Relaxed crystal structures

DyRu2Si2 (I4/mmm), relaxed in PBE:
{"group": "I4/mmm", "cell": {"a": 4.177, "c": 9.579}, "sites": [["Dy", "2a", 0, 0, 0], ["Ru", "4d", 0, 0.5, 0.25], ["Si", "4e", 0, 0, 0.3686]]}

Ru2AlSi (Fm-3m), relaxed in PBE:
{"group": "Fm-3m", "cell": {"a": 5.914}, "sites": [["Al", "4a", 0, 0, 0], ["Si", "4b", 0.5, 0.5, 0.5], ["Ru", "8c", 0.25, 0.25, 0.25]]}

RuBeSi (Fdd2), relaxed in PBE:
{"group": "Fdd2", "cell": {"a": 8.17, "b": 4.377, "c": 7.602}, "sites": [["Ru", "8a", 0, 0, 0], ["Be", "8a", 0, 0, 0.3294], ["Si", "8a", 0, 0, 0.6589]]}

RuAl2 (Fddd), relaxed in PBE:
{"group": "Fddd", "origin": 1, "cell": {"a": 8.053, "b": 4.737, "c": 8.836}, "sites": [["Ru", "8a", 0, 0, 0], ["Al", "16e", 0.329, 0, 0]]}

DyRuB4 (Cmmm), relaxed in PBE:
{"group": "Cmmm", "cell": {"a": 7.342, "b": 9.365, "c": 3.547}, "sites": [["Dy", "4i", 0, 0.3003, 0], ["Ru", "4g", 0.184, 0, 0], ["B", "4j", 0, 0.091, 0.5], ["B", "4h", 0.3752, 0, 0.5], ["B", "8q", 0.2211, 0.158, 0.5]]}

RuBeSi (I4mm), relaxed in PBE:
{"group": "I4mm", "cell": {"a": 2.977, "c": 7.652}, "sites": [["Ru", "2a", 0, 0, 0], ["Si", "2a", 0, 0, 0.3289], ["Be", "2a", 0, 0, 0.6637]]}
